Relaxed point defects in Na3As (P63cm)

Each is one defect in a periodic cell, named by the atoms that it adds and removes. Nearby atoms may have rearranged, and its site needn't be the most stable one. Unless it was free, the lattice is the bulk crystal's, which may come from another functional.

As in place of one Na atom (As19Na53, charge -1, atomic moments summing to 0.4 μB), relaxed in r2SCAN:
72
Lattice="8.7369 0 -8.9627 -4.3685 7.5664 -8.9627 4.3685 7.5664 8.9627" pbc="T T T"
Na 4.639 7.589 -16.085
Na 5.852 5.32 -12.688
Na 1.599 7.457 -12.713
Na 5.716 9.864 -12.694
As -1.372 7.646 -11.674
As 7.315 2.461 -11.166
As 2.896 5.035 -11.159
As 7.268 7.551 -11.216
As 2.917 10.076 -11.163
As 7.328 12.615 -11.153
Na 4.325 7.558 -10.914
Na 5.773 4.868 -9.714
Na 5.956 10.186 -9.69
Na 1.211 7.668 -9.522
As -1.704 7.172 -9.288
Na 7.374 2.591 -8.197
Na 2.994 5.242 -8.174
Na 7.096 7.503 -8.245
Na 3.085 9.991 -8.183
Na 7.167 12.732 -8.177
Na -0.154 5.307 -7.225
Na -0.095 9.935 -7.101
Na 8.742 10.064 -6.861
Na 4.381 2.559 -6.848
As 5.833 5.067 -6.757
As 5.857 10.104 -6.723
Na 8.725 5.15 -6.621
As 1.634 7.594 -6.574
Na 4.358 12.594 -6.597
Na 4.457 7.596 -6.365
Na -1.39 7.598 -5.543
Na 7.28 2.485 -5.218
Na 2.71 4.972 -5.191
Na 7.486 7.748 -5.182
Na 2.634 10.102 -5.185
Na 7.396 12.564 -5.196
Na 5.807 5.206 -3.818
Na 10.509 7.512 -3.767
Na 5.627 10.129 -3.753
Na 1.312 2.457 -3.739
Na 1.444 7.471 -3.694
Na 1.487 12.745 -3.733
Na 8.768 10.09 -2.566
Na 4.424 2.577 -2.523
Na -0.024 10.072 -2.493
Na 8.768 5.044 -2.341
As 7.264 7.58 -2.272
As 2.922 5.021 -2.199
As 2.875 10.092 -2.214
Na 0.019 4.984 -2.109
Na 4.346 7.571 -2.087
Na 4.305 12.648 -1.979
Na 5.806 4.852 -0.735
Na 1.299 7.681 -0.684
Na 10.083 7.71 -0.742
Na 6.063 10.163 -0.716
Na 1.672 2.427 -0.545
Na 1.275 12.216 -0.541
Na 7.143 7.447 0.631
Na 2.886 5.196 0.786
Na 3.097 9.925 0.753
As 5.804 5.011 2.235
As 10.242 7.581 2.208
As 5.806 10.134 2.224
As 1.505 7.604 2.255
As 1.383 2.688 2.389
As 1.373 12.509 2.402
Na 4.382 7.563 2.509
Na 7.428 7.68 3.499
Na 2.959 4.8 3.797
Na 2.865 10.311 3.755
Na 4.484 7.516 7.083

Na in place of one As atom (As17Na55, charge +2), relaxed in r2SCAN:
72
Lattice="8.7369 0 -8.9627 -4.3685 7.5664 -8.9627 4.3685 7.5664 8.9627" pbc="T T T"
Na 4.357 7.564 -15.203
Na 5.556 4.914 -12.82
Na 5.537 10.241 -12.815
Na 1.641 7.565 -12.709
As 7.265 2.488 -11.238
As 2.953 5.023 -11.218
As -1.475 7.565 -11.245
Na 7.251 7.563 -11.204
As 2.938 10.121 -11.213
As 7.244 12.643 -11.239
Na 4.105 7.585 -10.735
Na 5.771 4.605 -9.611
Na 1.103 7.59 -9.64
Na 5.756 10.561 -9.595
Na -1.828 7.557 -8.333
Na 7.483 2.238 -8.235
Na 2.967 5.244 -8.22
Na 2.966 9.899 -8.217
Na 7.481 12.896 -8.236
Na 7.131 7.565 -7.919
Na 4.353 2.499 -6.944
Na 8.739 4.994 -6.876
Na 0.029 5.052 -6.875
Na 0.025 10.09 -6.863
Na 8.738 10.139 -6.891
Na 4.356 12.633 -6.938
As 5.811 5.049 -6.725
As 1.487 7.567 -6.733
As 5.808 10.082 -6.726
Na 4.366 7.566 -6.437
Na -1.261 7.568 -5.528
Na 7.032 2.659 -5.238
Na 2.849 4.783 -5.217
Na 2.845 10.336 -5.218
Na 7.039 12.464 -5.24
Na 7.542 7.563 -5.096
Na 1.963 7.54 -3.856
Na 1.338 2.166 -3.819
Na 5.71 5.284 -3.771
Na 10.489 7.557 -3.775
Na 5.712 9.839 -3.773
Na 1.341 12.966 -3.822
Na 0.15 4.8 -2.52
Na 0.129 10.333 -2.547
Na 4.38 2.532 -2.438
Na 8.688 5.138 -2.412
Na 8.716 10 -2.448
Na 4.378 12.598 -2.418
As 2.954 5.082 -2.233
As 7.254 7.579 -2.203
As 2.945 10.034 -2.245
Na 4.446 7.55 -1.88
Na 1.628 2.668 -0.76
Na 1.618 12.453 -0.764
Na 5.94 4.879 -0.73
Na 1.609 7.567 -0.682
Na 9.966 7.575 -0.719
Na 5.964 10.232 -0.721
Na 3.014 5.132 0.734
Na 7.054 7.545 0.733
Na 3.022 10.002 0.726
As 1.488 2.468 2.219
As 5.81 5.062 2.225
As 1.437 7.564 2.228
As 10.228 7.564 2.245
As 5.811 10.068 2.224
As 1.485 12.652 2.208
Na 4.361 7.569 2.413
Na 2.885 4.917 3.702
Na 7.519 7.578 3.701
Na 2.883 10.21 3.701
Na 4.347 7.552 7.048

Na in place of one As atom (As17Na55, charge +1, atomic moments summing to 0.2 μB), relaxed in r2SCAN:
72
Lattice="8.7369 0 -8.9627 -4.3685 7.5664 -8.9627 4.3685 7.5664 8.9627" pbc="T T T"
Na 4.383 7.551 -15.214
Na 5.627 4.961 -12.832
Na 5.535 10.209 -12.773
Na 1.654 7.571 -12.707
As 7.272 2.458 -11.225
As 2.962 5.043 -11.214
Na 7.238 7.546 -11.225
As -1.479 7.566 -11.247
As 2.889 10.138 -11.231
As 7.247 12.669 -11.244
Na 4.147 7.626 -10.711
Na 1.118 7.602 -9.666
Na 5.818 4.635 -9.629
Na 5.837 10.47 -9.593
Na -1.799 7.552 -8.318
Na 7.48 2.24 -8.231
Na 2.995 5.274 -8.226
Na 3.005 9.913 -8.233
Na 7.472 12.89 -8.244
Na 7.094 7.613 -7.979
Na 4.356 2.508 -6.954
Na 8.733 5.006 -6.885
Na 0.032 10.073 -6.868
Na 8.715 10.125 -6.922
Na 4.358 12.636 -6.927
Na 0.03 5.053 -6.821
As 1.513 7.577 -6.789
As 5.809 5.051 -6.712
As 5.788 10.109 -6.66
Na 4.371 7.576 -6.442
Na -1.21 7.513 -5.472
Na 7.039 2.67 -5.229
Na 2.843 4.795 -5.21
Na 2.843 10.332 -5.217
Na 7.058 12.45 -5.221
Na 7.536 7.568 -5.107
Na 1.886 7.528 -3.864
Na 1.334 2.167 -3.82
Na 10.496 7.558 -3.77
Na 5.696 9.839 -3.751
Na 1.333 12.953 -3.818
Na 5.727 5.258 -3.747
Na 0.128 4.829 -2.616
Na 8.722 10.014 -2.452
Na 0.074 10.288 -2.463
Na 4.362 2.538 -2.446
Na 8.696 5.117 -2.385
Na 4.379 12.599 -2.432
As 2.971 5.073 -2.222
As 7.256 7.58 -2.2
As 2.931 10.037 -2.243
Na 4.43 7.549 -1.892
Na 1.609 2.686 -0.769
Na 1.607 12.451 -0.778
Na 5.897 4.857 -0.73
Na 1.542 7.542 -0.692
Na 9.986 7.585 -0.732
Na 5.954 10.245 -0.722
Na 3.007 5.134 0.738
Na 7.051 7.541 0.729
Na 3.001 10 0.731
As 1.485 2.473 2.224
As 5.809 5.063 2.223
As 1.445 7.565 2.24
As 10.234 7.567 2.242
As 5.816 10.063 2.221
As 1.463 12.627 2.158
Na 4.36 7.569 2.42
Na 2.875 4.916 3.708
Na 7.521 7.573 3.702
Na 2.87 10.222 3.709
Na 4.355 7.55 7.057

Na in place of one As atom (As17Na55, charge +3, atomic moments summing to 0.3 μB), relaxed in r2SCAN:
72
Lattice="8.7369 0 -8.9627 -4.3685 7.5664 -8.9627 4.3685 7.5664 8.9627" pbc="T T T"
Na 4.35 7.567 -15.162
Na 5.524 4.834 -12.849
Na 5.503 10.313 -12.833
Na 1.661 7.547 -12.679
As 7.257 2.502 -11.25
As 7.245 12.632 -11.252
As 2.971 5.02 -11.207
As -1.48 7.568 -11.238
Na 7.152 7.576 -11.229
As 2.967 10.112 -11.202
Na 4.001 7.564 -10.58
Na 5.751 4.536 -9.591
Na 1.027 7.576 -9.587
Na 5.729 10.619 -9.585
Na -1.909 7.544 -8.351
Na 7.501 2.218 -8.223
Na 2.965 5.209 -8.195
Na 2.964 9.922 -8.193
Na 7.492 12.911 -8.226
Na 7.165 7.559 -7.854
Na 4.358 2.496 -6.949
Na 8.742 4.978 -6.872
Na 0.046 5.054 -6.88
Na 0.041 10.079 -6.877
Na 8.743 10.153 -6.896
Na 4.354 12.635 -6.943
As 5.818 5.05 -6.736
As 1.505 7.563 -6.707
As 5.82 10.08 -6.738
Na 4.385 7.569 -6.472
Na -1.256 7.563 -5.607
Na 7.001 2.652 -5.224
Na 2.851 4.773 -5.213
Na 2.839 10.344 -5.217
Na 7.024 12.474 -5.235
Na 7.558 7.583 -5.07
Na 2.061 7.554 -3.864
Na 1.353 2.107 -3.839
Na 5.69 5.331 -3.78
Na 10.482 7.565 -3.807
Na 5.686 9.809 -3.777
Na 1.363 13.029 -3.846
Na 0.187 4.759 -2.601
Na 0.174 10.378 -2.64
Na 4.389 2.529 -2.448
Na 8.679 5.154 -2.429
Na 8.695 9.989 -2.431
Na 4.376 12.599 -2.426
As 2.956 5.101 -2.231
As 7.248 7.576 -2.194
As 2.948 10.022 -2.235
Na 4.457 7.557 -1.828
Na 1.638 2.672 -0.765
Na 1.617 12.443 -0.764
Na 5.947 4.887 -0.723
Na 1.628 7.574 -0.678
Na 9.95 7.57 -0.707
Na 5.957 10.241 -0.721
Na 3.02 5.12 0.732
Na 7.055 7.557 0.745
Na 3.039 10.021 0.731
As 1.501 2.455 2.232
As 5.811 5.06 2.22
As 1.424 7.564 2.207
As 5.818 10.067 2.221
As 1.496 12.664 2.219
As 10.234 7.563 2.255
Na 4.352 7.573 2.379
Na 2.913 4.917 3.675
Na 7.555 7.571 3.702
Na 2.912 10.214 3.676
Na 4.341 7.56 7.047
